Relaxed structures: P6/mmm BaAg5(0001) on Pnma NiSi(001)

4 cells of BaAg5(0001) on 7 of NiSi(001), with [11-20] along [1-10]; the film is strained by +4.9% and −3.5% in the plane and −0.4% along its normal. The learned potential PET-MAD placed the film on the substrate, for up to three pairs of terminations. DFT then relaxed up to 6 Å on each side of the interface, with the rest of the substrate held and the rest of the film rigid, and the same atoms of each slab alone.

The interface (60 Ag, 12 Ba, 70 Ni and 70 Si atoms), relaxed in r2SCAN+rVV10:
212
Lattice="3.3285 5.109 0 -16.6426 10.218 0 0 0 40.32" pbc="T T F"
Si -0.831 0.936 7.371
Si -7.488 6.045 7.371
Si -4.159 6.045 7.371
Si -0.831 6.045 7.371
Si -14.145 11.154 7.371
Si -10.816 11.154 7.371
Si -7.488 11.154 7.371
Ni -2.497 2.421 7.787
Ni 0.832 2.421 7.787
Ni -9.154 7.53 7.787
Ni -5.825 7.53 7.787
Ni -2.497 7.53 7.787
Ni -12.482 12.639 7.787
Ni -9.154 12.64 7.787
Ni -5.824 5.022 8.45
Ni -2.496 5.022 8.45
Ni 0.833 5.022 8.45
Ni -15.81 10.131 8.45
Ni -12.481 10.131 8.45
Ni -9.153 10.131 8.45
Ni -5.824 10.131 8.45
Si -4.161 3.463 8.925
Si -0.832 3.463 8.925
Si -10.818 8.572 8.925
Si -7.489 8.572 8.925
Si -4.161 8.572 8.925
Si -14.146 13.681 8.925
Si -10.818 13.681 8.925
Si -2.496 1.612 9.942
Si 0.832 1.612 9.942
Si -9.153 6.721 9.942
Si -5.825 6.721 9.942
Si -2.496 6.721 9.942
Si -12.482 11.83 9.942
Si -9.153 11.83 9.942
Ni -7.489 5.133 10.497
Ni -4.161 5.133 10.497
Ni -0.832 5.133 10.497
Ni 2.496 5.133 10.497
Ni -14.146 10.242 10.497
Ni -10.818 10.242 10.497
Ni -7.489 10.242 10.497
Ni -4.161 2.599 11.158
Ni -0.832 2.599 11.158
Ni -10.818 7.708 11.158
Ni -7.489 7.708 11.158
Ni -4.161 7.708 11.158
Ni -14.146 12.816 11.158
Ni -10.818 12.816 11.158
Si -5.824 4.193 11.755
Si -2.496 4.193 11.755
Si 0.833 4.193 11.755
Si -12.481 9.302 11.755
Si -9.153 9.302 11.755
Si -5.824 9.302 11.755
Si -12.481 14.411 11.755
Si -0.832 0.914 12.669
Si -7.489 6.023 12.669
Si -4.161 6.023 12.669
Si -0.832 6.023 12.669
Si -14.146 11.132 12.669
Si -10.818 11.132 12.669
Si -7.489 11.132 12.669
Ni -2.496 2.513 13.258
Ni 0.832 2.513 13.258
Ni -9.153 7.622 13.258
Ni -5.825 7.622 13.258
Ni -2.496 7.622 13.258
Ni -12.482 12.731 13.258
Ni -9.153 12.731 13.258
Ni -5.825 5.068 13.941
Ni -2.496 5.068 13.941
Ni 0.832 5.068 13.941
Ni -15.81 10.177 13.941
Ni -12.482 10.177 13.941
Ni -9.153 10.177 13.941
Ni -5.825 10.177 13.941
Si -4.161 3.469 14.529
Si -0.832 3.469 14.529
Si -10.818 8.578 14.529
Si -7.489 8.578 14.529
Si -4.161 8.578 14.529
Si -14.146 13.687 14.529
Si -10.818 13.687 14.529
Si -2.496 1.637 15.443
Si -5.816 6.75 15.449
Si 0.833 1.639 15.453
Si -9.162 6.746 15.48
Si -2.467 6.762 15.474
Si -9.152 11.847 15.454
Si -12.52 11.851 15.452
Ni 2.483 5.132 16.015
Ni -4.127 5.16 16.024
Ni -10.833 10.235 16.003
Ni -7.48 5.156 16.053
Ni -0.825 5.156 16.072
Ni -14.176 10.256 16.063
Ni -7.498 10.252 16.084
Ni -4.101 2.572 16.748
Ni -0.835 2.616 16.672
Ni -7.463 7.702 16.714
Ni -4.17 7.75 16.692
Ni -10.846 12.816 16.651
Ni -10.844 7.655 16.76
Ni -14.166 12.76 16.764
Si -5.775 4.174 17.299
Si -2.472 4.225 17.342
Si 0.809 4.165 17.348
Si -9.163 9.241 17.324
Si -12.532 9.275 17.299
Si -5.827 9.333 17.343
Si -12.492 14.392 17.315
Si -0.879 0.885 18.133
Si -10.871 11.071 18.108
Si -4.211 6.138 18.198
Si -7.346 5.997 18.28
Si -0.737 6.088 18.447
Si -7.631 11.151 18.425
Si -14.188 11.148 18.457
Ni -2.248 2.58 18.84
Ni -2.513 7.611 18.791
Ni -12.28 12.722 18.788
Ni -9.469 12.72 18.794
Ni 0.564 2.496 18.861
Ni -8.953 7.589 18.861
Ni -5.913 7.718 18.887
Ni -2.648 5.1 19.437
Ni -12.37 10.09 19.45
Ni -5.782 10.217 19.414
Ni -5.611 5.022 19.471
Ni 1.023 4.98 19.515
Ni -16.024 10.107 19.465
Ni -9.439 10.079 19.491
Si -10.893 8.303 19.677
Si -14.167 13.41 19.743
Si -4.112 3.373 19.909
Si -4.047 8.823 19.961
Si -7.579 8.983 20.129
Si -0.807 3.874 20.202
Si -14.197 8.924 20.216
Ag -7.224 6.502 21.19
Ag -4.184 6.537 21.273
Ag -1.533 1.635 21.391
Ag -1.111 6.415 21.393
Ag -12.417 11.983 21.425
Ag -10.059 6.621 21.462
Ag -15.312 11.806 21.502
Ag -9.572 11.979 21.461
Ag -5.676 9.02 21.817
Ag -11.187 9.446 21.816
Ag -2.794 4.101 21.904
Ag -13.659 14.516 21.865
Ba -5.867 4.048 23.272
Ba 0.08 4.164 23.694
Ba -8.378 9.249 23.661
Ba -14.076 9.373 23.71
Ag -8.588 5.894 23.768
Ag -2.784 5.977 23.833
Ag -5.578 7.249 23.806
Ag -11.349 7.493 23.822
Ag -0.237 0.939 23.891
Ag -3.076 2.281 23.852
Ag -11.065 11.203 23.855
Ag -13.795 12.63 23.853
Ag -2.935 4.147 26.016
Ag -5.412 9.223 25.992
Ag -11.198 9.291 26.031
Ag -1.663 1.619 26.12
Ag -9.962 6.694 26.073
Ag -7.079 6.651 26.077
Ag -4.177 6.679 26.096
Ag -1.268 6.718 26.1
Ag -9.533 11.849 26.107
Ag -15.362 11.863 26.12
Ag -12.444 11.862 26.12
Ag -13.698 14.409 26.055
Ag -0.284 0.758 28.345
Ag -3.023 2.454 28.345
Ba -5.814 4.161 28.345
Ba 0.011 4.161 28.345
Ag -8.605 5.867 28.345
Ag -2.78 5.867 28.345
Ag -11.344 7.563 28.345
Ag -5.519 7.563 28.345
Ba -14.135 9.27 28.345
Ba -8.31 9.27 28.345
Ag -11.101 10.976 28.345
Ag -13.841 12.672 28.345
Ag -1.652 1.607 30.577
Ag -2.901 4.16 30.619
Ag -9.973 6.716 30.577
Ag -4.149 6.716 30.577
Ag -11.222 9.269 30.619
Ag -5.397 9.269 30.619
Ag -12.47 11.825 30.577
Ag -13.719 14.378 30.619
Ag -7.063 6.719 30.652
Ag -1.238 6.719 30.652
Ag -15.384 11.828 30.652
Ag -9.56 11.828 30.652
Ag -0.401 0.772 32.883
Ag -2.906 2.455 32.881
Ag -8.722 5.881 32.883
Ag -2.897 5.881 32.883
Ag -11.227 7.564 32.881
Ag -5.402 7.564 32.881
Ag -11.219 10.99 32.883
Ag -13.724 12.673 32.881
Ba -5.815 4.167 33.017
Ba 0.009 4.167 33.017
Ba -14.137 9.276 33.017
Ba -8.312 9.276 33.017

The strained slab of P6/mmm BaAg5(0001) alone (60 Ag and 12 Ba atoms), relaxed in r2SCAN+rVV10:
72
Lattice="3.3285 5.109 0 -16.6426 10.218 0 0 0 25.6" pbc="T T F"
Ag -1.663 1.607 7.072
Ag -2.912 4.161 7.129
Ag -9.985 6.716 7.072
Ag -4.16 6.716 7.072
Ag -11.233 9.27 7.129
Ag -5.408 9.27 7.129
Ag -12.481 11.825 7.072
Ag -13.73 14.379 7.129
Ag -7.072 6.716 7.152
Ag -1.247 6.716 7.152
Ag -15.394 11.825 7.152
Ag -9.569 11.825 7.152
Ba -5.824 4.161 9.135
Ba 0.001 4.161 9.135
Ba -14.145 9.27 9.135
Ba -8.321 9.27 9.135
Ag -0.31 0.762 9.343
Ag -3.018 2.45 9.343
Ag -8.631 5.871 9.343
Ag -2.806 5.872 9.343
Ag -11.339 7.559 9.343
Ag -5.514 7.559 9.343
Ag -11.127 10.98 9.343
Ag -13.835 12.668 9.343
Ag -1.663 1.606 11.594
Ag -2.911 4.161 11.579
Ag -9.984 6.715 11.594
Ag -7.072 6.715 11.572
Ag -4.159 6.715 11.594
Ag -1.247 6.715 11.572
Ag -11.232 9.27 11.579
Ag -5.408 9.27 11.579
Ag -15.393 11.824 11.572
Ag -12.481 11.824 11.594
Ag -9.568 11.824 11.572
Ag -13.729 14.379 11.579
Ag -0.292 0.757 13.857
Ag -3.031 2.454 13.857
Ba -5.822 4.161 13.857
Ba 0.003 4.161 13.857
Ag -8.614 5.866 13.857
Ag -2.789 5.866 13.857
Ag -11.353 7.562 13.857
Ag -5.528 7.562 13.857
Ba -14.144 9.27 13.857
Ba -8.319 9.27 13.857
Ag -11.11 10.975 13.857
Ag -13.849 12.671 13.857
Ag -1.661 1.607 16.088
Ag -2.91 4.159 16.131
Ag -9.982 6.716 16.088
Ag -4.157 6.716 16.088
Ag -11.231 9.268 16.131
Ag -5.406 9.268 16.131
Ag -12.478 11.825 16.088
Ag -13.727 14.377 16.131
Ag -7.072 6.719 16.164
Ag -1.247 6.719 16.164
Ag -15.393 11.828 16.164
Ag -9.568 11.828 16.164
Ag -0.41 0.771 18.395
Ag -2.915 2.454 18.393
Ag -8.731 5.88 18.395
Ag -2.906 5.88 18.395
Ag -11.236 7.563 18.393
Ag -5.411 7.563 18.393
Ag -11.227 10.989 18.395
Ag -13.732 12.672 18.393
Ba -5.824 4.166 18.529
Ba 0.001 4.166 18.529
Ba -14.145 9.275 18.529
Ba -8.32 9.275 18.529

The interface (60 Ag, 12 Ba, 70 Ni and 70 Si atoms), relaxed in r2SCAN+rVV10:
212
Lattice="3.3285 5.109 0 -16.6426 10.218 0 0 0 40.32" pbc="T T F"
Si -0.831 0.936 7.153
Si -7.488 6.045 7.153
Si -4.159 6.045 7.153
Si -0.831 6.045 7.153
Si -14.145 11.154 7.153
Si -10.816 11.154 7.153
Si -7.488 11.154 7.153
Ni -2.497 2.421 7.569
Ni 0.832 2.421 7.569
Ni -9.154 7.53 7.569
Ni -5.825 7.53 7.569
Ni -2.497 7.53 7.569
Ni -12.482 12.639 7.569
Ni -9.154 12.64 7.569
Ni -5.824 5.022 8.232
Ni -2.496 5.022 8.232
Ni 0.833 5.022 8.232
Ni -15.81 10.131 8.232
Ni -12.481 10.131 8.232
Ni -9.153 10.131 8.232
Ni -5.824 10.131 8.232
Si -4.161 3.463 8.707
Si -0.832 3.463 8.707
Si -10.818 8.572 8.707
Si -7.489 8.572 8.707
Si -4.161 8.572 8.707
Si -14.146 13.681 8.707
Si -10.818 13.681 8.707
Si -2.496 1.612 9.724
Si 0.832 1.612 9.724
Si -9.153 6.721 9.724
Si -5.825 6.721 9.724
Si -2.496 6.721 9.724
Si -12.482 11.83 9.724
Si -9.153 11.83 9.724
Ni -7.489 5.133 10.28
Ni -4.161 5.133 10.28
Ni -0.832 5.133 10.28
Ni 2.496 5.133 10.28
Ni -14.146 10.242 10.28
Ni -10.818 10.242 10.28
Ni -7.489 10.242 10.28
Ni -4.161 2.599 10.94
Ni -0.832 2.599 10.94
Ni -10.818 7.708 10.94
Ni -7.489 7.708 10.94
Ni -4.161 7.708 10.94
Ni -14.146 12.816 10.94
Ni -10.818 12.816 10.94
Si -5.824 4.193 11.537
Si -2.496 4.193 11.537
Si 0.833 4.193 11.537
Si -12.481 9.302 11.537
Si -9.153 9.302 11.537
Si -5.824 9.302 11.537
Si -12.481 14.411 11.537
Si -0.832 0.914 12.451
Si -7.489 6.023 12.451
Si -4.161 6.023 12.451
Si -0.832 6.023 12.451
Si -14.146 11.132 12.451
Si -10.818 11.132 12.451
Si -7.489 11.132 12.451
Ni -2.496 2.513 13.04
Ni 0.832 2.513 13.04
Ni -9.153 7.622 13.04
Ni -5.825 7.622 13.04
Ni -2.496 7.622 13.04
Ni -12.482 12.731 13.04
Ni -9.153 12.731 13.04
Ni -5.825 5.068 13.723
Ni -2.496 5.068 13.723
Ni 0.832 5.068 13.723
Ni -15.81 10.177 13.723
Ni -12.482 10.177 13.723
Ni -9.153 10.177 13.723
Ni -5.825 10.177 13.723
Si -4.161 3.469 14.311
Si -0.832 3.469 14.311
Si -10.818 8.578 14.311
Si -7.489 8.578 14.311
Si -4.161 8.578 14.311
Si -14.146 13.687 14.311
Si -10.818 13.687 14.311
Si -2.483 1.627 15.238
Si 0.802 1.636 15.245
Si -5.783 6.747 15.232
Si -9.135 6.752 15.24
Si -2.52 6.751 15.241
Si -12.481 11.841 15.228
Si -9.162 11.851 15.273
Ni -4.15 5.141 15.847
Ni -0.859 5.143 15.784
Ni 2.497 5.135 15.847
Ni -7.461 5.156 15.774
Ni -14.166 10.238 15.819
Ni -10.828 10.235 15.847
Ni -7.472 10.273 15.861
Ni -4.157 2.633 16.447
Ni -14.151 12.805 16.448
Ni -0.857 2.535 16.542
Ni -10.779 7.672 16.507
Ni -4.156 7.657 16.548
Ni -7.437 7.77 16.452
Ni -10.866 12.765 16.517
Si 0.822 4.133 17.036
Si -5.811 4.159 17.081
Si -2.515 4.191 17.139
Si -12.487 9.226 17.081
Si -9.14 9.272 17.054
Si -5.78 9.341 17.123
Si -12.518 14.4 17.127
Si -7.425 6.083 17.881
Si -0.887 6.052 17.889
Si -14.14 11.089 17.962
Si -10.976 11.187 18.213
Si -0.87 1.042 18.344
Si -7.286 11.251 18.272
Si -4.117 6.153 18.37
Ni -9.117 12.632 18.541
Ni -2.715 2.521 18.632
Ni 1.013 2.505 18.617
Ni -5.926 7.664 18.612
Ni -12.747 12.739 18.619
Ni -8.867 7.717 18.686
Ni -2.284 7.664 18.683
Ni 0.539 4.975 19.123
Ni -9.138 10.175 19.087
Ni -6 5.024 19.162
Ni -2.246 5.018 19.288
Ni -12.681 9.989 19.256
Ni -15.602 10.089 19.288
Ni -5.477 10.222 19.267
Si -10.781 8.681 19.614
Si 2.421 4.011 19.746
Si -0.852 3.25 19.784
Si -4.136 8.478 19.823
Si -10.877 13.383 19.755
Si -4.159 3.94 19.904
Si -7.297 9.012 19.903
Ag -8.917 7.881 21.556
Ba -13.854 11.757 21.722
Ba 0.216 6.349 21.776
Ag -2.651 7.998 21.77
Ba -8.522 11.399 21.847
Ag -2.858 4.752 21.929
Ba -5.843 6.371 21.872
Ag -11.422 9.603 21.877
Ag -5.565 9.815 21.857
Ag -13.436 15.125 21.962
Ag -0.201 2.88 22.094
Ag -10.967 13.482 22.157
Ag -4.478 3.824 24.114
Ag -8.693 6.414 24.072
Ag -2.772 6.447 24.148
Ag -9.891 8.921 24.087
Ag -7.027 8.913 24.126
Ag -4.084 8.937 24.06
Ag -1.549 3.901 24.245
Ag 1.391 3.901 24.188
Ag -11.184 11.493 24.158
Ag -0.272 1.312 24.315
Ag -12.766 9.027 24.32
Ag -12.391 14.106 24.34
Ag -2.963 4.747 26.435
Ba -5.73 6.438 26.393
Ba 0.081 6.469 26.396
Ag -8.539 8.11 26.407
Ag -2.727 8.165 26.408
Ag -11.166 9.842 26.446
Ag -5.374 9.824 26.378
Ba -14.047 11.5 26.415
Ba -8.176 11.51 26.395
Ag -0.163 3.064 26.478
Ag 2.828 4.71 26.511
Ag -10.985 13.165 26.479
Ag -0.315 1.322 28.715
Ag -4.471 3.878 28.714
Ag -1.555 3.884 28.713
Ag 1.354 3.878 28.714
Ag -8.636 6.431 28.715
Ag -2.811 6.431 28.715
Ag -12.792 8.987 28.714
Ag -9.876 8.993 28.713
Ag -6.967 8.987 28.714
Ag -4.051 8.993 28.713
Ag -11.133 11.54 28.715
Ag -12.373 14.102 28.713
Ag -0.208 3.038 30.957
Ag -2.906 4.726 30.959
Ag 2.919 4.726 30.959
Ag -8.529 8.147 30.957
Ag -2.704 8.147 30.957
Ag -11.227 9.835 30.959
Ag -5.402 9.835 30.959
Ag -11.026 13.255 30.957
Ba -5.719 6.433 31.093
Ba 0.106 6.433 31.093
Ba -14.04 11.542 31.093
Ba -8.215 11.542 31.093
Ag -4.474 3.878 33.148
Ag 1.351 3.878 33.148
Ag -12.795 8.987 33.148
Ag -6.97 8.987 33.148
Ag -0.311 1.329 33.175
Ag -1.562 3.881 33.237
Ag -8.632 6.438 33.175
Ag -2.807 6.438 33.175
Ag -9.883 8.99 33.237
Ag -4.058 8.99 33.237
Ag -11.128 11.547 33.175
Ag -12.379 14.099 33.237

The strained slab of P6/mmm BaAg5(0001) alone (60 Ag and 12 Ba atoms), relaxed in r2SCAN+rVV10:
72
Lattice="3.3285 5.109 0 -16.6426 10.218 0 0 0 25.6" pbc="T T F"
Ba -0.078 6.061 7.036
Ba -5.498 6.756 7.023
Ba -8.418 11.162 7
Ba -13.797 11.873 6.987
Ag -0.506 2.705 7.299
Ag -3.057 4.288 7.326
Ag -8.852 7.812 7.298
Ag -2.515 8.538 7.326
Ag -11.385 9.384 7.335
Ag -5.067 10.108 7.293
Ag -10.83 13.654 7.337
Ag -13.36 15.222 7.29
Ag 1.367 3.845 9.419
Ag -2.789 6.405 9.394
Ag -6.95 8.965 9.418
Ag -11.112 11.51 9.382
Ag -1.494 3.906 9.581
Ag -4.082 8.902 9.578
Ag -9.804 9.023 9.584
Ag -12.416 13.999 9.583
Ag -0.32 1.282 9.684
Ag -4.453 3.84 9.7
Ag -8.593 6.407 9.683
Ag -12.774 8.95 9.711
Ag -0.126 3.075 11.833
Ag 2.864 4.615 11.838
Ag -2.847 4.79 11.818
Ba -5.737 6.342 11.804
Ba 0.156 6.457 11.809
Ag -2.733 8.015 11.821
Ag -8.44 8.187 11.837
Ag -5.455 9.732 11.832
Ag -11.167 9.902 11.818
Ba -14.067 11.447 11.788
Ba -8.159 11.57 11.793
Ag -11.058 13.117 11.822
Ag -0.297 1.289 14.091
Ag -4.452 3.845 14.09
Ag 1.373 3.845 14.09
Ag -1.537 3.851 14.089
Ag -8.618 6.398 14.091
Ag -2.793 6.398 14.091
Ag -12.774 8.954 14.09
Ag -9.858 8.96 14.089
Ag -6.949 8.954 14.09
Ag -4.033 8.96 14.089
Ag -11.114 11.507 14.091
Ag -12.354 14.069 14.089
Ag -0.19 3.005 16.333
Ag -2.888 4.693 16.335
Ag 2.937 4.693 16.335
Ag -8.511 8.114 16.333
Ag -2.686 8.114 16.333
Ag -11.209 9.802 16.335
Ag -5.384 9.802 16.335
Ag -11.007 13.223 16.333
Ba -5.7 6.4 16.47
Ba 0.125 6.4 16.47
Ba -14.022 11.509 16.47
Ba -8.197 11.509 16.47
Ag -4.455 3.846 18.524
Ag 1.37 3.846 18.524
Ag -12.777 8.955 18.524
Ag -6.952 8.955 18.524
Ag -0.292 1.296 18.551
Ag -1.543 3.849 18.613
Ag -8.614 6.405 18.551
Ag -2.789 6.405 18.551
Ag -9.864 8.958 18.613
Ag -4.039 8.958 18.613
Ag -11.11 11.514 18.551
Ag -12.361 14.067 18.613
